Relaxed point defects in Li2GaInSi2Te2Se6 (P1)

Each is one defect in a periodic cell, named by the atoms that it adds and removes. Nearby atoms may have rearranged, and its site needn't be the most stable one. Unless it was free, the lattice is the bulk crystal's, which may come from another functional.

One Se vacancy (Ga4In4Li8Se23Si8Te8, charge +2), loosely relaxed in r2SCAN+rVV10:
55
Lattice="0.1897 12.0468 0.0046 12.3677 0.0005 -0.0001 -5.7364 5.9609 -10.1345" pbc="T T T"
Li -5.568 11.895 -10.106
Ga -2.505 9.154 -10.009
Ga 3.68 9.256 -9.983
Ga -2.375 15.169 -9.987
Ga 4.141 14.572 -9.402
Te 2.084 7.604 -8.756
Te 1.914 13.587 -8.77
Te -4.198 7.632 -8.733
Se -0.994 10.519 -8.672
Se 5.184 10.584 -8.646
Te -4.055 13.729 -8.621
Se -0.905 16.557 -8.638
Se 5.222 16.564 -8.646
Si 0.422 9.103 -7.567
Si 6.599 9.167 -7.535
Si 0.497 15.2 -7.452
Si 6.763 15.315 -7.466
Se -0.995 7.687 -6.5
Se 8.093 10.55 -6.492
Se 5.28 13.859 -6.487
Se 1.829 4.478 -6.426
Se 7.994 4.647 -6.383
Se 5.183 7.767 -6.436
Se 1.884 10.41 -6.392
Se -0.917 13.751 -6.392
Li -2.8 8.94 -5.189
Li -2.868 3.087 -5.145
In 6.658 12.145 -5.066
Li 3.328 2.994 -5.001
In 0.449 6.155 -4.981
Li 3.489 8.993 -4.973
In 0.569 12.131 -5.005
In 6.603 6.268 -4.868
Te -1.316 4.657 -3.467
Se 1.931 7.643 -3.472
Se 2.044 13.599 -3.469
Se 8.099 13.78 -3.47
Te 4.892 4.672 -3.407
Se 8.195 7.732 -3.393
Te -1.373 10.714 -3.425
Te 5.099 10.647 -3.335
Si 9.904 12.776 -2.737
Si 3.274 6.232 -2.296
Si 9.532 6.252 -2.29
Si 3.43 12.228 -2.288
Se 1.927 4.699 -1.255
Se 8.146 4.755 -1.263
Se 2.067 10.703 -1.263
Se 4.591 1.645 -1.186
Se 4.669 7.641 -1.166
Se 10.851 1.713 -1.141
Se 10.993 7.61 -1.111
Li 6.118 5.827 -0.22
Li 0.179 11.906 -0.114
Li 6.228 12.034 -0.029

One Se vacancy (Ga4In4Li8Se23Si8Te8, charge -2), relaxed in r2SCAN+rVV10:
55
Lattice="0.1897 12.0468 0.0046 12.3677 0.0005 -0.0001 -5.7364 5.9609 -10.1345" pbc="T T T"
Li 6.812 17.942 -10.083
Ga -2.48 9.132 -10.048
Ga 3.639 9.158 -10.019
Ga 3.903 15.142 -9.981
Ga -2.378 15.139 -9.95
Se 5.214 10.6 -8.829
Te 1.962 7.605 -8.676
Te -4.177 7.691 -8.695
Se -1.017 10.51 -8.676
Te -4.075 13.634 -8.675
Te 2.133 13.668 -8.7
Se -0.865 16.571 -8.669
Se 5.297 16.56 -8.602
Si 6.491 9.208 -7.572
Si 0.37 9.125 -7.495
Si 0.559 15.197 -7.505
Si 6.739 15.194 -7.437
Se 5.102 7.749 -6.622
Se 1.807 4.487 -6.353
Se 1.856 10.502 -6.436
Se 8.004 10.492 -6.385
Se 5.257 13.75 -6.434
Se -0.897 13.795 -6.446
Se 7.909 4.466 -6.279
Se -1.032 7.751 -6.34
Li 3.416 8.909 -5.156
Li -2.814 3.05 -5.03
In 0.48 12.159 -4.976
Li 3.476 3.074 -4.939
In 0.389 6.109 -4.867
In 7.168 6.868 -4.897
Li 9.34 8.803 -4.946
In 6.676 12.191 -4.943
Te 5.085 4.97 -3.67
Se 1.961 7.647 -3.452
Te -1.277 10.603 -3.499
Te 4.931 10.609 -3.469
Se 2.052 13.614 -3.491
Se 8.249 13.628 -3.449
Te -1.336 4.67 -3.315
Si 3.424 6.235 -2.385
Si 9.321 6.44 -2.398
Si 3.39 12.203 -2.302
Si 9.577 12.19 -2.287
Se 2.047 4.693 -1.353
Se 4.604 1.593 -1.218
Se 8.129 4.705 -1.24
Se 8.237 10.641 -1.248
Se 2.04 10.727 -1.185
Se 10.746 1.53 -1.105
Se 4.724 7.642 -1.117
Se 10.939 7.651 -1.117
Li 0.152 5.959 -0.203
Li 6.275 5.901 -0.061
Li 6.368 11.96 -0.1

One Se vacancy (Ga4In4Li8Se23Si8Te8, charge +1, atomic moments summing to 0.5 μB), loosely relaxed in r2SCAN+rVV10:
55
Lattice="0.1897 12.0468 0.0046 12.3677 0.0005 -0.0001 -5.7364 5.9609 -10.1345" pbc="T T T"
Li -5.568 11.863 -10.056
Ga -2.537 9.139 -10.012
Ga 3.73 9.209 -9.983
Ga -2.363 15.181 -9.996
Ga 4.203 14.481 -9.244
Te 2.06 7.589 -8.794
Te 1.896 13.569 -8.789
Te -4.224 7.629 -8.723
Se -0.998 10.494 -8.698
Se -0.869 16.561 -8.674
Se 5.227 16.577 -8.657
Se 5.166 10.579 -8.583
Te -4.04 13.757 -8.613
Si 0.423 9.079 -7.585
Si 6.6 9.172 -7.498
Si 0.496 15.178 -7.462
Si 6.777 15.363 -7.475
Se -1.02 7.693 -6.509
Se 8.103 10.541 -6.451
Se 5.288 13.867 -6.54
Se 1.82 4.472 -6.431
Se 8.02 4.662 -6.376
Se 5.196 7.758 -6.393
Se 1.884 10.409 -6.441
Se -0.923 13.782 -6.362
Li 9.393 3.023 -5.068
Li -2.728 9.006 -5.099
Li 3.318 2.975 -5.014
In 0.419 6.149 -5.006
Li 3.462 8.999 -5.002
In 0.489 12.028 -4.989
In 6.712 12.193 -5.019
In 6.635 6.267 -4.833
Te -1.342 4.672 -3.483
Se 1.925 7.623 -3.497
Se 2.027 13.555 -3.527
Te 4.899 4.655 -3.391
Se 8.215 7.738 -3.352
Te 5.07 10.657 -3.386
Se 7.99 13.784 -3.369
Te -1.395 10.759 -3.34
Si 10.155 13.129 -3.075
Si 3.259 6.217 -2.306
Si 3.407 12.22 -2.316
Si 9.55 6.254 -2.242
Se 1.903 4.688 -1.272
Se 2.06 10.698 -1.264
Se 4.555 1.62 -1.179
Se 8.176 4.758 -1.212
Se 4.656 7.629 -1.179
Se 10.875 1.751 -1.102
Se 11.013 7.595 -1.043
Li 6.102 5.792 -0.261
Li 0.099 11.91 -0.204
Li 6.285 11.986 -0.146

One Se vacancy (Ga4In4Li8Se23Si8Te8, charge -1, atomic moments summing to 0.6 μB), relaxed in r2SCAN+rVV10:
55
Lattice="0.1897 12.0468 0.0046 12.3677 0.0005 -0.0001 -5.7364 5.9609 -10.1345" pbc="T T T"
Ga -2.45 9.142 -10.056
Ga 3.786 15.153 -10.074
Li 0.642 18.002 -10.123
Li 6.822 17.963 -10.117
Ga -2.383 15.165 -9.97
Ga 3.69 9.114 -9.938
Te -4.131 13.666 -8.75
Te -4.133 7.688 -8.701
Se -0.968 10.498 -8.68
Se 5.238 10.561 -8.746
Te 2.124 13.677 -8.695
Se 5.26 16.539 -8.718
Se -0.885 16.57 -8.649
Te 2.07 7.588 -8.535
Si 0.417 9.143 -7.465
Si 6.614 9.206 -7.517
Si 0.526 15.185 -7.496
Si 6.698 15.224 -7.489
Se -0.913 13.731 -6.487
Se 7.937 4.514 -6.381
Se -1.02 7.745 -6.365
Se 5.333 7.745 -6.391
Se 1.872 10.53 -6.388
Se 8.09 10.57 -6.407
Se 5.255 13.785 -6.443
Se 1.77 4.469 -6.331
Li 3.42 8.897 -5.166
Li -2.66 15.027 -5.143
Li 3.439 3.054 -4.961
Li 9.54 9.009 -5.043
In 6.671 12.203 -4.962
In 0.369 6.121 -4.863
In 0.5 12.203 -4.938
In 7.214 6.606 -4.674
Te 5.053 4.899 -3.6
Te 4.909 10.635 -3.511
Se 2.063 13.666 -3.459
Se 8.252 13.657 -3.497
Te -1.358 4.56 -3.374
Se 1.954 7.639 -3.45
Te -1.232 10.651 -3.43
Si 9.2 6.127 -2.453
Si 3.407 6.246 -2.35
Si 3.42 12.239 -2.302
Si 9.558 12.235 -2.293
Se 10.678 7.605 -1.361
Se 2.03 4.733 -1.3
Se 8.161 10.722 -1.278
Se 4.649 1.619 -1.223
Se 8.041 4.565 -1.166
Se 2.06 10.763 -1.199
Se 10.752 1.559 -1.114
Se 4.727 7.668 -1.133
Li 0.018 6.015 -0.274
Li 6.261 5.956 -0.027

One Te vacancy (Ga4In4Li8Se24Si8Te7, charge +2), relaxed in r2SCAN+rVV10:
55
Lattice="0.1897 12.0468 0.0046 12.3677 0.0005 -0.0001 -5.7364 5.9609 -10.1345" pbc="T T T"
Li -5.559 12.028 -10.123
Ga -2.536 9.132 -10.038
Ga 4.048 9.358 -9.957
Ga -2.598 15.258 -9.959
Li 6.59 6.011 -9.934
Ga 3.94 15.17 -9.949
Te 2.299 7.596 -9.01
Se -0.897 10.507 -8.856
Te 1.995 13.692 -8.806
Se -0.964 16.656 -8.783
Te -4.106 7.727 -8.502
Se 5.346 10.715 -8.507
Te -4.076 13.69 -8.514
Se 5.256 16.576 -8.504
Si 0.446 9.038 -7.801
Si 0.394 15.266 -7.609
Si 6.701 9.294 -7.331
Si 6.664 15.184 -7.338
Se -0.877 7.62 -6.665
Se 2.057 10.144 -6.617
Se 1.792 4.453 -6.519
Se -0.879 13.699 -6.538
Se 5.259 7.787 -6.386
Se 5.214 13.795 -6.254
Se 7.971 4.448 -6.233
Se 8.11 10.655 -6.152
In 1.363 12.517 -6.006
Li -2.773 8.739 -5.357
In 0.485 6.114 -5.03
Li 3.358 3.121 -4.864
Li 3.48 8.838 -4.947
Li 9.692 14.862 -4.859
In 6.631 6.194 -4.84
In 6.617 12.24 -4.697
Se 1.93 13.527 -3.687
Te -1.278 4.654 -3.499
Se 1.891 7.608 -3.461
Se 8.252 7.699 -3.451
Te 4.88 10.571 -3.333
Te 4.95 4.692 -3.22
Se 7.949 13.886 -3.157
Si 9.655 6.312 -2.31
Si 3.229 12.183 -2.339
Si 3.224 6.226 -2.243
Se 8.49 10.626 -1.499
Si 8.894 12.842 -1.369
Se 1.86 4.656 -1.261
Se 4.443 1.513 -1.19
Se 10.813 1.628 -1.176
Se 11.045 7.751 -1.189
Se 1.792 10.761 -1.249
Se 8.361 4.839 -1.136
Se 4.5 7.676 -1.041
Li 6.056 11.29 -0.755
Li 6.196 5.904 -0.39

One Te vacancy (Ga4In4Li8Se24Si8Te7, charge -2), relaxed in r2SCAN+rVV10:
55
Lattice="0.1897 12.0468 0.0046 12.3677 0.0005 -0.0001 -5.7364 5.9609 -10.1345" pbc="T T T"
Li 6.63 6.036 -10.106
Ga 3.807 9.149 -10.001
Ga -2.437 9.166 -10.045
Ga -2.412 15.186 -9.969
Ga 3.744 15.199 -10.038
Te 2.023 7.611 -8.837
Se -0.914 10.517 -8.741
Se -0.87 16.581 -8.719
Se 5.301 16.553 -8.701
Te -4.085 7.714 -8.632
Se 5.269 10.609 -8.629
Te -4.063 13.657 -8.632
Te 2.154 13.695 -8.623
Si 0.559 9.173 -7.557
Si 6.691 9.251 -7.46
Si 0.486 15.191 -7.462
Si 6.677 15.2 -7.494
Se 5.238 7.792 -6.468
Se 1.952 10.575 -6.531
Se 7.976 4.516 -6.428
Se 1.797 4.555 -6.434
Se -0.947 7.882 -6.371
Se 5.267 13.814 -6.368
Se 8.119 10.567 -6.26
Se -0.835 13.794 -6.334
Li 3.426 9.065 -5.165
Li 9.668 14.951 -5.093
In 0.411 6.184 -4.973
In 6.628 6.195 -4.964
Li 3.289 14.903 -5.003
Li -2.423 9.339 -4.77
In -0.126 11.476 -4.772
In 6.706 12.268 -4.832
Se 1.797 13.35 -3.615
Te -1.315 4.636 -3.471
Te 4.864 4.645 -3.484
Se 2.002 7.648 -3.503
Se 8.227 7.673 -3.538
Te 4.938 10.65 -3.418
Se 8.284 13.662 -3.374
Si 9.853 12.095 -2.466
Si 3.247 12.211 -2.372
Si 3.329 6.235 -2.309
Si 9.542 6.263 -2.321
Se 4.493 1.582 -1.274
Se 1.951 4.722 -1.27
Se 8.261 10.754 -1.255
Se 10.834 1.65 -1.173
Se 8.207 4.8 -1.184
Se 10.919 7.738 -1.238
Se 1.954 10.704 -1.19
Se 4.685 7.635 -1.125
Li 6.312 11.966 -0.22
Li 0.087 6.036 -0.086
Li 6.329 6.038 0.002

One Te vacancy (Ga4In4Li8Se24Si8Te7, charge +1, atomic moments summing to 0.6 μB), relaxed in r2SCAN+rVV10:
55
Lattice="0.1897 12.0468 0.0046 12.3677 0.0005 -0.0001 -5.7364 5.9609 -10.1345" pbc="T T T"
Li -5.592 12.009 -10.113
Li 6.585 6.023 -9.964
Ga -2.509 9.152 -9.991
Ga 3.913 15.192 -10.047
Ga 3.976 9.287 -9.932
Ga -2.557 15.236 -9.93
Te 2.15 7.547 -9.111
Te 2.033 13.729 -8.885
Se -0.929 10.52 -8.761
Se -0.915 16.638 -8.783
Se 5.239 16.58 -8.575
Te -4.132 7.732 -8.511
Se 5.298 10.678 -8.516
Te -4.079 13.675 -8.512
Si 0.426 9.025 -7.727
Si 0.443 15.244 -7.605
Si 6.634 15.192 -7.394
Si 6.663 9.275 -7.336
Se -0.926 7.606 -6.597
Se 2.047 10.149 -6.649
Se 1.825 4.455 -6.501
Se -0.798 13.709 -6.494
Se 5.222 7.776 -6.379
Se 7.933 4.464 -6.288
Se 5.182 13.811 -6.296
Se 8.068 10.642 -6.164
In 1.564 12.612 -5.911
Li -2.796 8.762 -5.331
In 0.485 6.101 -5.02
Li 3.45 8.888 -4.975
Li 9.724 14.889 -4.984
In 6.602 6.176 -4.853
Li 3.311 3.08 -4.819
In 6.596 12.269 -4.728
Te -1.277 4.617 -3.502
Se 1.915 7.6 -3.463
Se 8.238 7.656 -3.466
Se 1.88 13.612 -3.452
Te 4.841 10.645 -3.332
Se 8.019 13.889 -3.271
Te 4.939 4.664 -3.22
Si 9.645 6.272 -2.322
Si 3.239 6.224 -2.232
Si 3.232 12.259 -2.246
Se 8.543 10.624 -1.645
Si 8.924 12.851 -1.437
Se 10.837 1.656 -1.2
Se 1.88 4.674 -1.221
Se 11.04 7.722 -1.224
Se 1.84 10.761 -1.185
Se 4.501 1.516 -1.082
Se 8.343 4.815 -1.142
Se 4.535 7.667 -1.047
Li 6.136 11.249 -0.758
Li 6.195 5.875 -0.311

One Te vacancy (Ga4In4Li8Se24Si8Te7, charge -1, atomic moments summing to 0.6 μB), relaxed in r2SCAN+rVV10:
55
Lattice="0.1897 12.0468 0.0046 12.3677 0.0005 -0.0001 -5.7364 5.9609 -10.1345" pbc="T T T"
Li -5.693 5.988 -10.068
Ga 3.836 15.167 -10.118
Ga -2.471 9.186 -10.016
Ga -2.382 15.175 -9.998
Ga 3.779 9.161 -9.943
Se -0.778 16.554 -8.802
Te 2.01 7.67 -8.723
Se -0.971 10.56 -8.707
Te 2.187 13.675 -8.729
Se 5.293 16.544 -8.723
Te -4.117 7.725 -8.609
Se 5.212 10.614 -8.574
Te -4.036 13.672 -8.631
Si 0.44 9.206 -7.489
Si 0.548 15.168 -7.521
Si 6.691 15.209 -7.513
Si 6.646 9.242 -7.431
Se 1.83 4.525 -6.465
Se 7.956 4.574 -6.469
Se -1.009 7.782 -6.424
Se 5.196 7.804 -6.415
Se -0.84 13.799 -6.402
Se 5.298 13.817 -6.37
Se 1.71 10.593 -6.269
Se 8.104 10.568 -6.27
Li -2.683 15.036 -5.219
Li 3.396 9.099 -5.119
In 0.427 6.15 -5.002
Li 3.346 14.921 -5.019
In 6.561 6.153 -4.943
Li -2.703 9.008 -4.941
In 6.73 12.275 -4.83
In -0.165 11.812 -4.546
Te -1.327 4.599 -3.533
Te 4.843 4.581 -3.45
Se 1.984 7.621 -3.52
Se 8.141 7.602 -3.458
Se 1.844 13.464 -3.52
Te 4.961 10.686 -3.386
Se 8.372 13.721 -3.448
Si 9.959 12.297 -2.491
Si 3.296 6.202 -2.32
Si 9.55 6.2 -2.331
Si 3.282 12.24 -2.317
Se 8.48 10.753 -1.478
Se 1.913 4.71 -1.26
Se 10.968 7.655 -1.274
Se 4.512 1.582 -1.179
Se 8.21 4.734 -1.196
Se 4.669 7.607 -1.165
Se 1.972 10.703 -1.208
Se 10.915 1.701 -1.098
Li 6.487 11.964 -0.309
Li 0.094 6.007 -0.009
Li 6.302 5.994 -0.049

One Li vacancy (Ga4In4Li7Se24Si8Te8, charge -1), relaxed in r2SCAN+rVV10:
55
Lattice="0.1897 12.0468 0.0046 12.3677 0.0005 -0.0001 -5.7364 5.9609 -10.1345" pbc="T T T"
Ga -2.495 9.121 -9.989
Ga 3.741 9.124 -10.048
Ga -2.404 15.211 -10.04
Ga 3.853 15.205 -9.971
Te -4.285 7.635 -8.845
Se 5.416 16.592 -8.79
Te 2.03 7.664 -8.687
Se -0.993 10.543 -8.691
Se 5.164 10.566 -8.685
Te -4.014 13.671 -8.673
Te 2.158 13.683 -8.668
Se -0.869 16.564 -8.693
Si 6.618 9.188 -7.568
Si 6.719 15.218 -7.556
Si 0.418 9.176 -7.524
Si 0.538 15.207 -7.518
Se -1.015 7.749 -6.461
Se 5.2 7.779 -6.456
Se 1.796 4.527 -6.406
Se 7.987 4.512 -6.415
Se 1.869 10.53 -6.4
Se 8.068 10.535 -6.429
Se -0.88 13.788 -6.435
Se 5.31 13.799 -6.446
Li -2.768 9.013 -5.089
Li 3.423 9 -5.081
Li -2.68 15.005 -5.075
Li 3.521 15.013 -5.09
In 6.6 6.172 -4.982
In 0.395 6.171 -4.944
In 0.507 12.192 -4.918
In 6.699 12.188 -4.941
Te 4.856 4.646 -3.466
Se 8.153 7.626 -3.481
Se 1.947 7.654 -3.467
Se 2.078 13.657 -3.473
Te -1.32 4.602 -3.437
Te -1.225 10.641 -3.444
Te 4.951 10.65 -3.437
Se 8.26 13.642 -3.443
Si 3.308 6.235 -2.305
Si 9.496 6.212 -2.298
Si 3.399 12.236 -2.261
Si 9.612 12.236 -2.25
Se 4.62 1.63 -1.178
Se 1.96 4.73 -1.236
Se 8.128 4.71 -1.241
Se 4.694 7.648 -1.172
Se 10.879 7.617 -1.157
Se 8.227 10.708 -1.229
Se 10.817 1.513 -1.058
Se 2.011 10.855 -1.116
Li 0.1 5.988 -0.017
Li 6.279 6 -0.031
Li 6.379 12.014 -0.047

One Ga vacancy (Ga3In4Li8Se24Si8Te8, charge -3), relaxed in r2SCAN+rVV10:
55
Lattice="0.1897 12.0468 0.0046 12.3677 0.0005 -0.0001 -5.7364 5.9609 -10.1345" pbc="T T T"
Li -5.6 6.005 -10.013
Ga 3.713 9.138 -10.019
Ga -2.389 15.174 -10.004
Ga 3.818 15.167 -10.002
Te -4.096 7.907 -8.89
Te 2.031 7.68 -8.692
Se -0.98 10.529 -8.738
Se 5.136 10.542 -8.669
Te -4.067 13.649 -8.661
Te 2.117 13.682 -8.695
Se -0.868 16.572 -8.677
Se 5.321 16.554 -8.689
Si 6.616 9.086 -7.616
Si 0.411 9.322 -7.599
Si 0.525 15.211 -7.494
Si 6.728 15.197 -7.49
Se -0.958 7.783 -6.513
Se 1.791 4.505 -6.367
Se 7.981 4.538 -6.405
Se 5.15 7.745 -6.442
Se 1.956 10.517 -6.371
Se 8.004 10.527 -6.445
Se -0.864 13.78 -6.4
Se 5.288 13.828 -6.378
Li -2.781 8.981 -5.228
Li 3.447 8.987 -5.101
Li -2.668 15.029 -5.07
Li 3.325 2.995 -4.967
In 0.41 6.253 -4.964
In 6.517 6.152 -4.948
In 6.668 12.13 -4.939
In 0.599 12.175 -4.938
Te -1.292 4.644 -3.457
Se 8.172 7.621 -3.531
Se 1.971 7.72 -3.536
Te -1.248 10.645 -3.525
Te 4.927 10.608 -3.48
Se 8.247 13.63 -3.474
Te 4.824 4.672 -3.368
Se 2.083 13.622 -3.41
Si 9.491 6.213 -2.321
Si 9.619 12.233 -2.309
Si 3.179 6.252 -2.23
Si 3.491 12.24 -2.189
Se 8.123 4.726 -1.254
Se 10.82 1.575 -1.163
Se 10.881 7.616 -1.164
Se 4.681 7.693 -1.197
Se 2.02 10.707 -1.228
Se 8.247 10.734 -1.233
Se 2.046 4.782 -1.097
Se 4.473 1.57 -0.994
Li 0.103 5.885 -0.085
Li 6.341 12.071 -0.11
Li 6.174 5.959 -0.023

One Ga vacancy (Ga3In4Li8Se24Si8Te8, charge -2, atomic moments summing to 0.6 μB), loosely relaxed in r2SCAN+rVV10:
55
Lattice="0.1897 12.0468 0.0046 12.3677 0.0005 -0.0001 -5.7364 5.9609 -10.1345" pbc="T T T"
Li 0.421 11.887 -10.103
Li -5.496 17.996 -10.117
Ga 3.729 9.133 -10.041
Ga -2.378 15.161 -10.001
Ga 3.797 15.188 -10.024
Se 5.248 10.529 -8.757
Te -4.014 7.619 -8.721
Te 2.053 7.666 -8.714
Se -0.999 10.455 -8.708
Te -4.067 13.661 -8.656
Te 2.123 13.679 -8.719
Se -0.865 16.577 -8.694
Se 5.295 16.571 -8.694
Si 6.691 9.147 -7.619
Si 0.449 9.293 -7.582
Si 0.534 15.204 -7.518
Si 6.711 15.209 -7.514
Se -0.888 7.767 -6.461
Se 5.238 7.776 -6.481
Se 1.801 4.486 -6.381
Se 7.959 4.551 -6.414
Se 1.991 10.531 -6.389
Se 8.064 10.545 -6.429
Se -0.871 13.774 -6.444
Se 5.275 13.816 -6.417
Li -2.747 8.946 -5.213
Li 3.533 9.05 -5.078
Li -2.65 15.047 -5.107
Li 3.315 2.982 -4.976
In 0.573 12.163 -4.984
In 6.673 12.176 -4.955
In 6.518 6.14 -4.912
In 0.459 6.21 -4.93
Se 2.066 7.67 -3.556
Te -1.302 4.651 -3.455
Se 8.155 7.636 -3.523
Te -1.258 10.646 -3.542
Se 8.248 13.668 -3.492
Te 4.963 10.719 -3.356
Se 2.012 13.64 -3.424
Te 4.848 4.613 -3.345
Si 9.494 6.234 -2.324
Si 9.616 12.245 -2.337
Si 3.216 6.208 -2.21
Si 3.342 12.259 -2.154
Se 1.963 10.634 -1.258
Se 10.826 1.598 -1.212
Se 8.143 4.753 -1.223
Se 4.695 7.662 -1.172
Se 10.876 7.667 -1.198
Se 8.234 10.783 -1.235
Se 1.983 4.779 -1.129
Se 4.133 1.624 -0.755
Li 6.074 0.094 -0.142
Li 0.12 6.002 -0.146

One Si vacancy (Ga4In4Li8Se24Si7Te8, charge -4), relaxed in r2SCAN+rVV10:
55
Lattice="0.1897 12.0468 0.0046 12.3677 0.0005 -0.0001 -5.7364 5.9609 -10.1345" pbc="T T T"
Li 0.384 6.011 -10.117
Ga -2.393 15.14 -10.127
Ga 3.8 15.166 -10.004
Ga 3.649 9.422 -9.808
Te -4.216 13.693 -9.003
Te -3.992 7.624 -8.82
Se -0.997 10.477 -8.84
Se -0.948 16.556 -8.736
Se 5.301 16.588 -8.714
Te 1.954 7.721 -8.626
Te 2.129 13.686 -8.568
Se 4.88 10.861 -8.522
Li 6.809 9.442 -7.647
Si 6.773 15.219 -7.59
Si 0.262 9.16 -7.499
Si 0.445 15.22 -7.514
Se 5.247 7.702 -6.662
Se -1.042 13.795 -6.493
Se 1.662 4.545 -6.377
Se 8.009 4.509 -6.431
Se -1.153 7.751 -6.386
Se 8.533 10.832 -6.434
Se 5.44 13.82 -6.395
Li 4.06 9.793 -6.348
Se 1.592 10.446 -6.183
Li 3.565 15.074 -5.215
In 6.459 6.241 -5.112
Li 9.462 3.014 -5.001
Li 9.572 9.192 -4.97
In 6.978 12.137 -5.035
In 0.367 6.287 -4.869
In 0.335 12.29 -4.884
Te 4.963 10.617 -3.811
Se 8.112 7.615 -3.554
Se 2.129 7.655 -3.61
Se 2.123 13.684 -3.602
Te 4.887 4.598 -3.5
Te -1.338 4.672 -3.399
Se 8.212 13.73 -3.329
Te -1.21 10.765 -3.177
Si 3.521 12.206 -2.522
Si 3.32 6.182 -2.36
Si 9.407 6.257 -2.285
Si 9.54 12.364 -2.109
Se 4.746 1.576 -1.452
Se 2.14 10.753 -1.421
Se 8.016 4.734 -1.299
Se 4.751 7.636 -1.252
Se 1.97 4.791 -1.203
Se 10.82 7.596 -1.121
Se 8.15 10.785 -1.14
Se 10.684 1.697 -0.909
Ga 3.269 3.043 -0.071
Li 0.314 12.084 -0.064
Li 6.286 6.037 -0.007

One Si vacancy (Ga4In4Li8Se24Si7Te8, charge -3, atomic moments summing to 0.6 μB), loosely relaxed in r2SCAN+rVV10:
55
Lattice="0.1897 12.0468 0.0046 12.3677 0.0005 -0.0001 -5.7364 5.9609 -10.1345" pbc="T T T"
Li 0.421 6.023 -10.072
Ga -2.552 9.074 -10.121
Li 0.538 11.992 -10.106
Ga 3.774 15.145 -9.995
Ga 3.637 9.434 -9.856
Te -4.229 13.691 -9.053
Se -1.003 10.465 -8.788
Se -0.941 16.533 -8.755
Te -4.069 7.543 -8.701
Se 5.28 16.566 -8.702
Te 2.012 7.738 -8.57
Se 4.876 10.905 -8.593
Te 2.128 13.663 -8.536
Li 6.9 9.796 -7.696
Si 6.77 15.189 -7.612
Si 0.283 9.152 -7.453
Si 0.434 15.202 -7.507
Se 5.608 7.732 -6.901
Se 8.045 4.444 -6.45
Li 4.098 9.753 -6.476
Se -1.052 13.773 -6.495
Se 1.648 4.538 -6.381
Se -1.143 7.737 -6.372
Se 8.641 10.925 -6.386
Se 5.45 13.79 -6.408
Se 1.613 10.442 -6.146
Li 3.522 15.01 -5.277
In 6.544 6.191 -5.147
Li 9.452 2.958 -4.967
Li 9.601 9.189 -4.957
In 6.982 12.147 -5.011
In 0.356 6.25 -4.852
In 0.328 12.292 -4.869
Te 4.942 10.653 -3.803
Te 4.847 4.606 -3.603
Se 2.129 7.641 -3.622
Se 8.092 7.625 -3.571
Se 2.096 13.705 -3.572
Te -1.372 4.662 -3.389
Se 8.163 13.729 -3.278
Te -1.206 10.761 -3.142
Si 3.483 12.226 -2.494
Si 3.326 6.175 -2.37
Si 9.381 6.261 -2.291
Si 9.522 12.351 -2.101
Se 2.129 10.752 -1.396
Se 4.647 1.591 -1.315
Se 7.977 4.739 -1.313
Se 4.763 7.612 -1.268
Se 1.936 4.795 -1.216
Se 10.797 7.61 -1.149
Se 8.139 10.778 -1.125
Se 10.672 1.705 -0.923
Li 0.228 12.03 -0.102
Ga 3.358 9.158 -0.004

One In vacancy (Ga4In3Li8Se24Si8Te8, charge -3), loosely relaxed in r2SCAN+rVV10:
55
Lattice="0.1897 12.0468 0.0046 12.3677 0.0005 -0.0001 -5.7364 5.9609 -10.1345" pbc="T T T"
Li 6.638 5.947 -10.029
Ga -2.484 9.152 -10.047
Ga 3.743 9.185 -10.007
Ga -2.408 15.169 -9.979
Ga 3.859 15.151 -10.017
Se -0.902 10.533 -8.768
Te 2.095 13.667 -8.75
Se 5.242 10.563 -8.722
Te -4.095 13.721 -8.661
Se -0.878 16.579 -8.667
Te 2.114 7.644 -8.626
Te -4.115 7.698 -8.638
Se 5.27 16.542 -8.644
Si 0.456 9.178 -7.527
Si 0.544 15.201 -7.52
Si 6.587 9.199 -7.424
Si 6.711 15.237 -7.366
Se 8.117 10.655 -6.465
Se 5.216 13.719 -6.46
Se 1.811 4.478 -6.38
Se -0.986 7.793 -6.444
Se 1.901 10.527 -6.386
Se -0.887 13.786 -6.441
Se 5.501 7.78 -6.177
Se 7.64 4.545 -6.09
Li -2.929 3.1 -5.182
Li 3.457 8.793 -5.174
Li 9.414 8.919 -5.059
In 6.672 12.19 -4.956
Li 3.507 3.079 -4.919
In 0.407 6.164 -4.936
In 0.513 12.191 -4.934
Te 4.951 5.047 -3.739
Se 8.076 7.401 -3.627
Te -1.252 10.624 -3.482
Te 4.917 10.612 -3.481
Se 2.083 13.659 -3.473
Se 8.263 13.652 -3.477
Te -1.284 4.595 -3.434
Se 1.853 7.687 -3.426
Si 3.309 6.194 -2.408
Si 9.459 6.269 -2.399
Si 3.438 12.241 -2.3
Si 9.588 12.226 -2.301
Se 8.167 4.679 -1.266
Se 4.648 1.637 -1.217
Se 1.946 4.734 -1.229
Se 10.893 7.594 -1.157
Se 4.613 7.662 -1.171
Se 8.231 10.714 -1.238
Se 2.042 10.808 -1.181
Se 10.793 1.562 -1.137
Li 6.264 5.987 -0.248
Li 0.123 6.003 -0.036
Li 6.399 12.04 -0.016
